Relaxed surfaces of KPt5 (P6/mmm)

Miller indices refer to the conventional cell with roughly a = 5.5 Å, c = 4.3 Å. A slab's termination, or an adsorbate's site, needn't be the most stable one. Unless it was free, the lattice is the bulk crystal's, which may come from another functional.

A (10-10) slab (6 K and 30 Pt atoms), relaxed in r2SCAN:
36
Lattice="6.9622 0 0 1.6381 6.7667 0 0 0 29.7756" pbc="T T F"
K 6.947 0.011 7.701
Pt 3.452 0.013 8.001
Pt 2.233 1.8 9.494
Pt 6.336 4.975 9.457
Pt 4.283 3.388 9.919
Pt 4.628 0.806 10.219
Pt 6.763 2.51 10.189
Pt 1.8 4.27 10.182
Pt 3.953 5.969 10.209
Pt 6.961 0.008 11.066
Pt 5.569 1.738 12.538
Pt 3.034 5.026 12.517
K 6.354 4.998 12.479
K 2.229 1.763 12.566
Pt 8.548 6.714 13.948
Pt 4.34 3.427 14.195
Pt 4.556 0.846 14.888
Pt 6.749 2.462 14.892
Pt 1.894 4.229 14.888
Pt 4.001 5.997 14.884
Pt 6.41 5.032 15.58
Pt 2.202 1.744 15.827
Pt 5.181 6.72 17.237
K 8.521 6.695 17.21
Pt 7.717 3.433 17.258
K 4.396 3.46 17.297
Pt 2.151 1.683 18.71
Pt 4.485 0.886 19.557
Pt 6.797 2.49 19.567
Pt 1.988 4.188 19.594
Pt 3.988 5.949 19.586
Pt 6.468 5.07 19.857
Pt 4.414 3.483 20.319
Pt 8.517 6.659 20.281
Pt 5.66 1.679 21.775
K 2.165 1.68 22.075

A (10-10) slab (3 K and 15 Pt atoms), relaxed in r2SCAN with the first 6 atoms held:
18
Lattice="4.305 0 0 0 5.4716 0 0 0 28.1961" pbc="T T F"
Pt 2.153 0 12.519
K 0 2.736 12.519
Pt 0 0 14.098
Pt 2.153 1.368 14.888
Pt 2.153 4.104 14.888
Pt 0 2.736 15.678
K 0 0 7.554
Pt 2.153 2.736 7.852
Pt 0 2.736 9.32
Pt 2.153 1.367 10.177
Pt 2.153 4.105 10.177
Pt 0 0 10.914
K 0 0 17.213
Pt 2.153 2.736 17.225
Pt 2.153 1.338 19.514
Pt 2.153 4.134 19.514
Pt 0 2.736 19.804
Pt 0 0 20.15

A (11-20) slab (10 K and 50 Pt atoms), relaxed in r2SCAN:
60
Lattice="8.6101 0 0 0 9.4771 0 0 0 29.239" pbc="T T F"
Pt 6.458 2.628 7.937
Pt 2.153 6.849 7.937
K 0 0 8.817
K 4.305 0 8.817
Pt 0.018 3.231 9.206
Pt 4.287 3.231 9.206
Pt 4.323 6.246 9.206
Pt 8.592 6.246 9.206
Pt 2.153 4.657 9.354
Pt 6.458 4.82 9.354
Pt 2.153 2.402 10.569
Pt 6.458 2.355 10.565
Pt 2.153 7.122 10.565
Pt 6.458 7.075 10.569
Pt 2.153 0.015 11.839
Pt 6.458 9.462 11.839
Pt 0 1.532 11.854
Pt 4.305 1.532 11.854
K 0 4.739 11.946
K 4.305 4.739 11.946
Pt 0 7.945 11.854
Pt 4.305 7.945 11.854
Pt 6.458 2.383 13.241
Pt 2.153 7.094 13.241
Pt 2.153 2.344 13.272
Pt 6.458 7.133 13.272
K 0 0 14.62
K 4.305 0 14.62
Pt 4.319 3.132 14.62
Pt 8.596 3.132 14.62
Pt 2.153 4.715 14.62
Pt 6.458 4.762 14.62
Pt 0.014 6.345 14.62
Pt 4.291 6.345 14.62
Pt 2.153 2.344 15.967
Pt 6.458 2.383 15.998
Pt 2.153 7.094 15.998
Pt 6.458 7.133 15.967
K 0 4.739 17.293
K 4.305 4.739 17.293
Pt 2.153 0.015 17.4
Pt 0 1.532 17.385
Pt 4.305 1.532 17.385
Pt 0 7.945 17.385
Pt 4.305 7.945 17.385
Pt 6.458 9.462 17.4
Pt 2.153 2.402 18.67
Pt 6.458 2.355 18.674
Pt 2.153 7.122 18.674
Pt 6.458 7.075 18.67
Pt 2.153 4.657 19.885
Pt 6.458 4.82 19.885
Pt 0.018 3.231 20.033
Pt 4.287 3.231 20.033
Pt 4.323 6.246 20.033
Pt 8.592 6.246 20.033
K 0 0 20.422
K 4.305 0 20.422
Pt 6.458 2.628 21.302
Pt 2.153 6.849 21.302

A (30-31) slab (14 K and 70 Pt atoms), relaxed in r2SCAN:
84
Lattice="10.9432 0 0 2.7358 13.757 0 0 0 25.94" pbc="T T F"
Pt 10.941 11.552 7.951
K 2.794 13.66 8.23
K 8.148 13.683 8.245
Pt 8.204 4.529 8.634
Pt 4.191 6.733 8.636
Pt 6.841 6.76 8.644
Pt 2.725 4.566 8.655
Pt 9.579 6.788 8.663
Pt 12.237 6.791 8.657
Pt 10.881 9.047 8.656
Pt 5.493 9.011 8.78
Pt 8.163 8.965 9.069
Pt 2.727 2.047 9.326
Pt 8.213 2.068 9.37
Pt 2.816 8.756 9.565
K 5.477 3.948 9.854
K 10.932 3.98 9.877
Pt 10.941 13.239 9.92
Pt 4.177 10.933 10.074
Pt 6.802 10.944 10.067
Pt 9.524 10.944 10.1
Pt 12.338 10.901 10.071
Pt 5.472 13.224 10.075
Pt 8.2 6.02 10.816
Pt 2.743 6.11 10.805
Pt 2.741 3.537 11.45
Pt 1.358 1.237 11.522
Pt 4.104 1.239 11.536
Pt 6.853 1.171 11.534
Pt 9.574 1.174 11.521
Pt 8.198 3.478 11.541
K 5.511 8.041 11.527
K 10.913 8.105 11.468
Pt 2.77 12.672 11.466
Pt 8.168 12.698 11.514
Pt 2.74 10.066 12.194
Pt 8.202 10.114 12.242
Pt 5.488 2.972 12.94
Pt 1.363 5.242 12.945
Pt 10.919 2.959 12.972
Pt 4.104 5.246 12.97
Pt 9.575 5.246 12.97
Pt 6.844 5.251 12.995
Pt 2.719 7.52 13
Pt 8.231 7.534 12.968
K 5.472 12.125 12.97
K 10.943 12.125 12.97
Pt 5.468 0.427 13.746
Pt 10.949 0.379 13.698
K 2.696 2.452 14.413
Pt 10.953 7.015 14.399
Pt 4.104 9.254 14.404
Pt 6.849 9.255 14.418
Pt 9.577 9.319 14.419
Pt 12.298 9.322 14.406
Pt 2.775 11.552 14.426
K 8.238 2.387 14.472
Pt 5.466 6.955 14.491
Pt 8.174 11.578 14.474
Pt 5.464 4.382 15.135
Pt 10.951 4.473 15.124
Pt 12.362 13.305 15.84
Pt 5.471 11.026 15.865
Pt 4.142 13.305 15.873
Pt 6.766 13.317 15.866
Pt 9.548 13.348 15.869
Pt 10.946 11.01 16.02
K 2.731 6.544 16.086
K 8.219 6.513 16.063
Pt 5.391 1.737 16.375
Pt 5.481 8.445 16.614
Pt 10.938 8.424 16.57
Pt 10.988 1.528 16.871
Pt 2.714 1.481 17.16
Pt 8.27 1.446 17.284
Pt 1.366 3.733 17.296
Pt 6.914 3.702 17.283
Pt 9.572 3.705 17.277
Pt 4.016 3.76 17.304
Pt 5.482 5.926 17.285
Pt 10.947 5.964 17.306
K 2.795 10.566 17.695
K 8.149 10.589 17.71
Pt 10.946 12.697 17.989

A (20-21) slab (10 K and 50 Pt atoms), relaxed in r2SCAN:
60
Lattice="10.2016 0 0 -2.9347 10.5424 0 0 0 25.9385" pbc="T T F"
K 7.159 10.508 7.474
Pt 3.529 3.808 8.686
Pt 2.132 9.13 8.67
Pt 6.832 0.545 8.927
Pt 1.018 3.094 8.894
Pt 6.071 3.101 8.895
Pt 5.321 5.753 8.92
Pt 4.643 8.321 8.94
Pt -0.419 8.442 8.916
Pt 8.602 2.49 9.221
Pt 7.181 7.594 9.233
Pt 7.767 5.005 9.485
K 1.935 6.23 9.471
K 3.557 0.983 9.699
Pt 5.856 10.136 10.444
Pt 0.292 1.526 10.942
Pt -1.881 9.388 10.94
Pt -0.418 4.17 10.951
Pt 4.715 4.155 10.984
Pt -1.138 6.77 10.951
Pt 3.279 9.431 11.001
Pt 2.138 3.469 11.219
Pt 0.72 8.685 11.252
K 7.255 2.095 11.904
K 5.824 7.221 11.914
Pt 2.171 0.6 12.571
Pt 0.72 5.89 12.58
Pt 3.969 2.529 12.946
Pt 3.249 5.164 12.969
Pt 8.35 5.164 12.969
Pt 2.529 7.799 12.992
Pt 1.782 10.435 12.969
Pt 6.883 10.435 12.969
Pt 5.778 4.438 13.359
Pt 4.328 9.729 13.368
K 0.675 3.107 14.025
K -0.757 8.234 14.035
Pt 5.778 1.644 14.686
Pt 4.36 6.86 14.719
Pt 3.219 0.898 14.938
Pt 8.379 0.941 14.998
Pt 7.636 3.558 14.987
Pt 1.783 6.173 14.955
Pt 6.917 6.158 14.987
Pt 6.206 8.802 14.997
Pt 0.643 0.193 15.494
K 2.941 9.346 16.239
K 4.563 4.099 16.468
Pt -1.269 5.324 16.453
Pt -0.683 2.735 16.705
Pt -2.103 7.839 16.717
Pt 6.917 1.887 17.023
Pt 1.855 2.007 16.998
Pt 1.178 4.576 17.018
Pt 0.427 7.227 17.044
Pt 5.481 7.234 17.044
Pt -0.333 9.783 17.011
Pt 4.366 1.198 17.269
Pt 2.969 6.52 17.252
K 6.606 10.363 18.464
